Relaxed point defects in SrGa2Al2 (I4/mmm)

Each is one defect in a periodic cell, named by the atoms that it adds and removes. Nearby atoms may have rearranged, and its site needn't be the most stable one. Unless it was free, the lattice is the bulk crystal's, which may come from another functional.

One Sr vacancy (Al20Ga20Sr9), relaxed in r2SCAN:
49
Lattice="-4.3635 -8.727 0 -8.727 4.3635 0 0 8.727 -11.0012" pbc="T T T"
Sr -4.36 4.351 -11
Ga -2.151 6.597 -9.751
Ga -6.523 2.194 -9.741
Ga -10.921 6.561 -9.737
Ga -6.536 6.578 -9.726
Ga -6.557 10.96 -9.746
Al -6.518 0.017 -8.281
Al -4.36 2.13 -8.283
Al -8.721 2.161 -8.263
Al -10.95 4.384 -8.282
Al -6.564 4.375 -8.252
Al -2.188 4.393 -8.261
Al -8.731 6.54 -8.256
Al -4.339 6.516 -8.258
Al -6.539 8.763 -8.253
Al -8.722 10.923 -8.284
Ga -8.708 -0.034 -6.772
Ga -4.372 -0.03 -6.755
Ga -8.76 4.339 -6.777
Ga -4.375 4.313 -6.774
Ga -8.732 8.724 -6.773
Sr -6.544 -2.188 -5.493
Sr -10.902 2.179 -5.497
Sr -6.545 2.182 -5.501
Sr -2.189 2.185 -5.504
Sr -6.547 6.552 -5.508
Ga -4.358 -4.361 -4.228
Ga -4.331 0.025 -4.224
Ga -8.716 0.051 -4.227
Ga -8.719 4.393 -4.246
Ga -4.383 4.398 -4.229
Al -4.368 -6.56 -2.717
Al -6.551 -4.4 -2.749
Al -8.751 -2.152 -2.743
Al -4.36 -2.176 -2.746
Al -10.903 -0.029 -2.74
Al -6.526 -0.012 -2.749
Al -2.141 -0.021 -2.72
Al -8.73 2.234 -2.718
Al -4.369 2.202 -2.738
Al -6.573 4.347 -2.72
Ga -6.534 -6.597 -1.255
Ga -10.94 -2.234 -1.25
Ga -6.555 -2.215 -1.276
Ga -2.17 -2.197 -1.264
Ga -6.568 2.169 -1.26
Sr -8.741 -4.367 0
Sr -8.731 0.013 -0.001
Sr -4.35 0.003 0

One Ga vacancy (Al20Ga19Sr10), relaxed in r2SCAN:
49
Lattice="-4.3635 -8.727 0 -8.727 4.3635 0 0 8.727 -11.0012" pbc="T T T"
Ga -6.536 2.172 -9.72
Ga -10.921 6.542 -9.733
Ga -6.549 6.543 -9.714
Ga -2.163 6.541 -9.729
Ga -6.559 10.932 -9.718
Al -8.727 2.183 -8.256
Al -2.183 4.361 -8.25
Al -4.35 6.536 -8.256
Al -6.539 8.738 -8.253
Al -4.365 -2.061 -8.206
Al -6.435 -0.01 -8.226
Al -4.354 2.059 -8.207
Al -11.032 4.378 -8.203
Al -6.558 4.357 -8.24
Al -8.738 6.551 -8.248
Ga -8.664 -0.007 -6.788
Ga -4.367 4.299 -6.783
Ga -8.791 4.369 -6.777
Ga -8.719 8.789 -6.781
Sr -6.522 -2.16 -5.495
Sr -10.916 2.208 -5.493
Sr -6.526 2.174 -5.496
Sr -2.192 2.175 -5.488
Sr -6.539 6.552 -5.51
Ga -4.356 0.03 -4.303
Ga -4.349 -4.308 -4.22
Ga -8.691 0.032 -4.223
Ga -8.725 4.395 -4.219
Ga -4.335 4.382 -4.223
Al -4.375 -6.517 -2.754
Al -8.73 -2.165 -2.758
Al -10.893 -0.019 -2.761
Al -6.532 4.338 -2.758
Al -6.53 -4.383 -2.747
Al -4.376 -2.113 -2.74
Al -6.493 -0.022 -2.737
Al -2.217 -0.018 -2.738
Al -8.742 2.205 -2.748
Al -4.375 2.158 -2.736
Ga -6.554 -6.563 -1.264
Ga -10.917 -2.212 -1.283
Ga -6.568 -2.222 -1.259
Ga -2.192 -2.225 -1.269
Ga -6.573 2.154 -1.266
Sr -8.745 -4.378 -0.006
Sr -4.366 -4.373 -0.006
Sr -8.719 0 -0.008
Sr -4.359 -0.014 -0.043
Sr -0.013 -0.002 -0.009

One Al vacancy (Al19Ga20Sr10), relaxed in r2SCAN:
49
Lattice="-4.3635 -8.727 0 -8.727 4.3635 0 0 8.727 -11.0012" pbc="T T T"
Sr -4.368 0.022 -10.949
Sr -4.363 4.338 -10.945
Ga -6.554 2.185 -9.689
Ga -10.91 6.546 -9.684
Ga -6.504 6.545 -9.728
Ga -2.178 6.548 -9.722
Ga -6.589 10.915 -9.73
Al -6.524 0.025 -8.251
Al -8.762 2.205 -8.276
Al -2.197 4.345 -8.252
Al -8.694 6.523 -8.275
Al -6.546 8.73 -8.25
Al -6.526 4.344 -8.249
Al -10.934 4.385 -8.248
Al -0.021 6.509 -8.231
Al -4.338 6.58 -8.235
Ga -8.723 0.041 -6.774
Ga -4.363 -0.009 -6.813
Ga -8.727 4.362 -6.78
Ga -4.362 4.364 -6.819
Ga -8.728 8.681 -6.77
Sr -6.523 2.193 -5.556
Sr -2.202 2.177 -5.55
Sr -6.544 -2.183 -5.487
Sr -10.913 2.18 -5.486
Sr -6.541 6.556 -5.486
Ga -4.362 0.001 -4.253
Ga -4.361 4.384 -4.255
Ga -4.364 -4.359 -4.219
Ga -8.722 0.018 -4.224
Ga -8.727 4.382 -4.232
Al -6.552 -4.389 -2.751
Al -6.531 -0.004 -2.76
Al -2.184 0.004 -2.752
Al -4.366 2.189 -2.771
Al -6.541 4.363 -2.756
Al -4.372 -6.54 -2.734
Al -8.729 -2.174 -2.75
Al -4.361 -2.181 -2.739
Al -10.911 -0.016 -2.737
Al -8.725 2.198 -2.749
Ga -6.543 -2.199 -1.277
Ga -2.177 -2.194 -1.268
Ga -6.546 2.173 -1.278
Ga -6.562 -6.559 -1.25
Ga -10.905 -2.194 -1.249
Sr -8.731 -4.368 -0.018
Sr -8.719 -0.008 -0.01
Sr -4.367 0.002 -0.012
